Relaxed point defects in Zn4TeSe3 (R3m)

Each is one defect in a periodic cell, named by the atoms that it adds and removes. Nearby atoms may have rearranged, and its site needn't be the most stable one. Unless it was free, the lattice is the bulk crystal's, which may come from another functional.

One Zn vacancy (Se24Te8Zn31, net moment 0.5 μB), relaxed in r2SCAN+rVV10:
63
Lattice="2.0348 -10.5733 0 -6.1045 -24.6711 0 2.0348 -15.2726 -13.2811" pbc="T T T"
Zn -2.11 -43.351 -13.263
Zn -0.134 -39.931 -13.257
Zn 0.007 -32.887 -13.267
Zn 2.037 -29.321 -13.275
Zn 0.143 -25.879 -13.251
Zn 2.148 -22.43 -13.257
Se 2.032 -15.274 -11.004
Se -2.036 -36.434 -10.854
Se -2.059 -43.445 -10.84
Se 0.004 -32.896 -10.845
Se -2.066 -29.359 -10.836
Se 2.044 -29.362 -10.844
Se 0.029 -25.848 -10.835
Se 2.052 -22.349 -10.837
Zn -2.15 -38.824 -10.079
Zn 0.004 -35.262 -10.097
Zn -4.062 -35.236 -10.096
Zn -2.047 -31.713 -10.091
Zn -0.006 -28.205 -10.089
Zn 2.147 -24.736 -10.07
Zn 0.019 -21.143 -10.094
Zn 2.025 -17.498 -10.075
Se -2.035 -38.771 -7.624
Se -4.066 -35.247 -7.641
Se -2.037 -31.718 -7.637
Se -0.005 -28.193 -7.63
Se -2.029 -24.672 -7.642
Se 0.002 -21.145 -7.638
Se 2.029 -17.625 -7.62
Se 0.001 -14.099 -7.62
Zn -4.067 -37.6 -6.863
Zn -2.032 -34.071 -6.878
Zn -4.078 -30.548 -6.859
Zn -0.002 -30.543 -6.871
Zn -2.044 -27.019 -6.863
Zn 0.006 -23.495 -6.872
Zn 2.041 -19.974 -6.864
Zn 0 -16.445 -6.857
Se -2.03 -34.068 -4.428
Se -4.07 -30.557 -4.401
Se -2.051 -27.01 -4.4
Se 0.007 -23.49 -4.413
Se -2.039 -19.966 -4.411
Se -0.009 -16.447 -4.399
Se 2.036 -12.925 -4.413
Se 0.013 -9.408 -4.413
Zn -2.037 -22.326 -3.662
Zn 0.016 -18.809 -3.66
Zn -4.059 -32.896 -3.588
Zn -2.043 -29.364 -3.648
Zn -4.081 -25.836 -3.599
Zn -2.046 -15.266 -3.649
Zn 2.038 -15.269 -3.65
Zn 0 -11.759 -3.593
Te -4.003 -33.186 -0.979
Te -4.35 -25.674 -0.979
Te -1.982 -22.294 -1.013
Te -4.131 -18.755 -1.002
Te 0.024 -18.811 -1.015
Te -2.104 -15.225 -1.002
Te 0.25 -11.667 -0.982
Te -0.001 -4.761 -1.004
Zn -4.113 -21.165 -0.006
